Relaxed surfaces of AlIr3Fe4 (Immm)

Miller indices refer to the conventional cell with roughly a = 3.0 Å, b = 4.2 Å, c = 16.8 Å. A slab's termination, or an adsorbate's site, needn't be the most stable one. Unless it was free, the lattice is the bulk crystal's, which may come from another functional.

A (001) slab (2 Al, 8 Fe and 6 Ir atoms, net moment 28.6 μB), relaxed in r2SCAN with the first 8 atoms held:
16
Lattice="2.9412 0 0 0 4.2184 0 0 0 29.1671" pbc="T T F"
Al 0 0 5.809
Ir 1.471 2.109 6.023
Ir 1.471 0 8.067
Fe 0 2.109 8.082
Fe 1.471 2.109 10.147
Fe 0 0 10.164
Fe 1.471 0 12.217
Ir 0 2.109 12.266
Ir 0 0 14.394
Al 1.471 2.109 14.409
Ir 0 2.109 16.54
Fe 1.471 0 16.576
Fe 0 0 18.623
Fe 1.471 2.109 18.672
Ir 1.471 0 20.636
Fe 0 2.109 20.8

A (001) slab with O added as an adsorbate (8 Al, 32 Fe, 24 Ir and 1 O atoms, net moment 114.4 μB), relaxed in r2SCAN with the first 32 atoms held:
65
Lattice="5.8823 4.2184 0 -5.8823 4.2184 0 0 0 29.1671" pbc="T T F"
Fe -2.941 2.109 5.866
Fe 0 2.109 5.866
Fe 2.941 2.109 5.866
Fe 0 6.328 5.866
Ir -4.412 4.218 6.026
Ir -1.471 4.218 6.026
Ir 1.471 4.218 6.026
Ir 4.412 4.218 6.026
Fe 0 0 8.04
Fe -1.471 2.109 7.995
Fe 1.471 2.109 7.995
Fe -2.941 4.218 8.04
Fe 0 4.218 8.04
Fe 2.941 4.218 8.04
Fe -1.471 6.328 7.995
Fe 1.471 6.328 7.995
Ir -2.941 2.109 10.131
Ir 0 2.109 10.131
Ir 2.941 2.109 10.131
Fe -4.412 4.218 10.082
Fe -1.471 4.218 10.082
Fe 1.471 4.218 10.082
Fe 4.412 4.218 10.082
Ir 0 6.328 10.131
Ir 0 0 12.266
Al -1.471 2.109 12.266
Al 1.471 2.109 12.266
Ir -2.941 4.218 12.266
Ir 0 4.218 12.266
Ir 2.941 4.218 12.266
Al -1.471 6.328 12.266
Al 1.471 6.328 12.266
Ir -2.942 2.109 14.397
Ir 0 2.111 14.398
Ir 2.941 2.111 14.398
Ir 0 6.328 14.397
Fe -4.412 4.219 14.451
Fe -1.472 4.219 14.451
Fe 1.471 4.218 14.453
Fe 4.413 4.219 14.451
Fe -0.001 0.003 16.507
Fe -1.472 2.11 16.508
Fe 1.471 2.111 16.508
Fe -2.94 4.221 16.507
Fe -0.003 4.218 16.515
Fe 2.944 4.218 16.515
Fe -1.469 6.328 16.508
Fe 1.471 6.328 16.506
Fe -0.003 2.113 18.567
Fe 2.944 2.113 18.567
Ir -4.412 4.224 18.619
Ir -1.487 4.219 18.611
Ir 1.471 4.208 18.61
Ir 4.429 4.219 18.611
Fe 0.005 6.326 18.563
Fe 2.936 6.326 18.563
Ir -1.488 2.127 20.627
Ir 1.471 2.211 20.617
Ir 1.471 6.234 20.607
Ir -1.453 6.345 20.627
Al -0.03 4.219 20.853
Al 2.971 4.219 20.853
Al -5.873 4.211 20.955
Al -2.951 4.211 20.955
O -4.412 4.699 21.92

A (001) slab with O added as an adsorbate (8 Al, 32 Fe, 24 Ir and 1 O atoms, net moment 113.8 μB), relaxed in r2SCAN with the first 32 atoms held:
65
Lattice="5.8823 4.2184 0 -5.8823 4.2184 0 0 0 29.1671" pbc="T T F"
Al 0 0 5.809
Al -2.941 4.218 5.809
Al 0 4.218 5.809
Al 2.941 4.218 5.809
Ir -1.471 2.109 6.023
Ir 1.471 2.109 6.023
Ir -1.471 6.328 6.023
Ir 1.471 6.328 6.023
Fe -2.941 2.109 8.082
Fe 0 2.109 8.082
Fe 2.941 2.109 8.082
Ir -4.412 4.218 8.067
Ir -1.471 4.218 8.067
Ir 1.471 4.218 8.067
Ir 4.412 4.218 8.067
Fe 0 6.328 8.082
Fe -1.471 2.109 10.147
Fe 1.471 2.109 10.147
Fe -1.471 6.328 10.147
Fe 1.471 6.328 10.147
Fe 0 0 10.164
Fe -2.941 4.218 10.164
Fe 0 4.218 10.164
Fe 2.941 4.218 10.164
Fe -4.412 4.218 12.217
Fe -1.471 4.218 12.217
Fe 1.471 4.218 12.217
Fe 4.412 4.218 12.217
Ir -2.941 2.109 12.266
Ir 0 2.109 12.266
Ir 2.941 2.109 12.266
Ir 0 6.328 12.266
Ir -0.001 0.002 14.393
Al -1.471 2.111 14.406
Al 1.47 2.112 14.406
Ir -2.942 4.222 14.393
Ir 0.001 4.222 14.393
Ir 2.942 4.22 14.393
Al -1.471 6.331 14.405
Al 1.471 6.331 14.406
Ir -2.942 2.115 16.539
Ir 0.001 2.115 16.539
Ir 2.94 2.114 16.538
Ir 0.001 6.333 16.538
Fe -4.418 4.224 16.572
Fe -1.471 4.223 16.563
Fe 1.477 4.224 16.572
Fe 4.412 4.225 16.583
Fe -2.948 4.224 18.596
Fe 0.007 4.224 18.596
Fe 2.952 4.215 18.636
Fe 5.871 4.215 18.636
Fe -1.471 2.121 18.67
Fe 1.454 2.121 18.669
Fe -1.471 6.328 18.66
Fe 1.487 6.339 18.669
Ir -4.379 4.23 20.62
Ir 1.438 4.23 20.62
Ir -1.471 4.31 20.594
Ir 4.412 4.138 20.69
Fe 2.919 2.129 20.758
Fe 0.022 6.347 20.758
Fe -2.941 2.146 20.867
Fe 0 2.146 20.867
O -1.471 1.495 21.903

A (001) slab (8 Al, 32 Fe and 24 Ir atoms, net moment 114.1 μB), relaxed in r2SCAN with the first 32 atoms held:
64
Lattice="5.8823 4.2184 0 -5.8823 4.2184 0 0 0 29.1671" pbc="T T F"
Fe -2.941 2.109 5.866
Fe 0 2.109 5.866
Fe 2.941 2.109 5.866
Fe 0 6.328 5.866
Ir -4.412 4.218 6.026
Ir -1.471 4.218 6.026
Ir 1.471 4.218 6.026
Ir 4.412 4.218 6.026
Fe 0 0 8.04
Fe -1.471 2.109 7.995
Fe 1.471 2.109 7.995
Fe -2.941 4.218 8.04
Fe 0 4.218 8.04
Fe 2.941 4.218 8.04
Fe -1.471 6.328 7.995
Fe 1.471 6.328 7.995
Ir -2.941 2.109 10.131
Ir 0 2.109 10.131
Ir 2.941 2.109 10.131
Fe -4.412 4.218 10.082
Fe -1.471 4.218 10.082
Fe 1.471 4.218 10.082
Fe 4.412 4.218 10.082
Ir 0 6.328 10.131
Ir 0 0 12.266
Al -1.471 2.109 12.266
Al 1.471 2.109 12.266
Ir -2.941 4.218 12.266
Ir 0 4.218 12.266
Ir 2.941 4.218 12.266
Al -1.471 6.328 12.266
Al 1.471 6.328 12.266
Ir -2.941 2.112 14.398
Ir 0 2.112 14.398
Ir 2.941 2.112 14.398
Fe -1.471 4.221 14.45
Fe 4.412 4.221 14.45
Ir 0 6.33 14.398
Fe -4.412 4.221 14.451
Fe 1.471 4.221 14.451
Fe 0 0.006 16.507
Fe -1.471 2.116 16.511
Fe 1.471 2.116 16.511
Fe -2.941 4.225 16.507
Fe -0.001 4.225 16.507
Fe 2.942 4.225 16.507
Fe -1.47 6.334 16.511
Fe 1.471 6.334 16.51
Fe -2.941 2.117 18.58
Fe -0.001 2.117 18.58
Fe 2.942 2.117 18.58
Ir -4.412 4.226 18.598
Ir -1.471 4.226 18.6
Ir 1.471 4.225 18.6
Ir 4.412 4.226 18.6
Fe 0 6.335 18.58
Ir -1.472 2.12 20.639
Ir 1.471 2.121 20.638
Ir -1.469 6.339 20.639
Ir 1.471 6.334 20.638
Al 0.002 0.01 20.857
Al -2.943 4.229 20.857
Al 0 4.228 20.858
Al 2.941 4.228 20.858
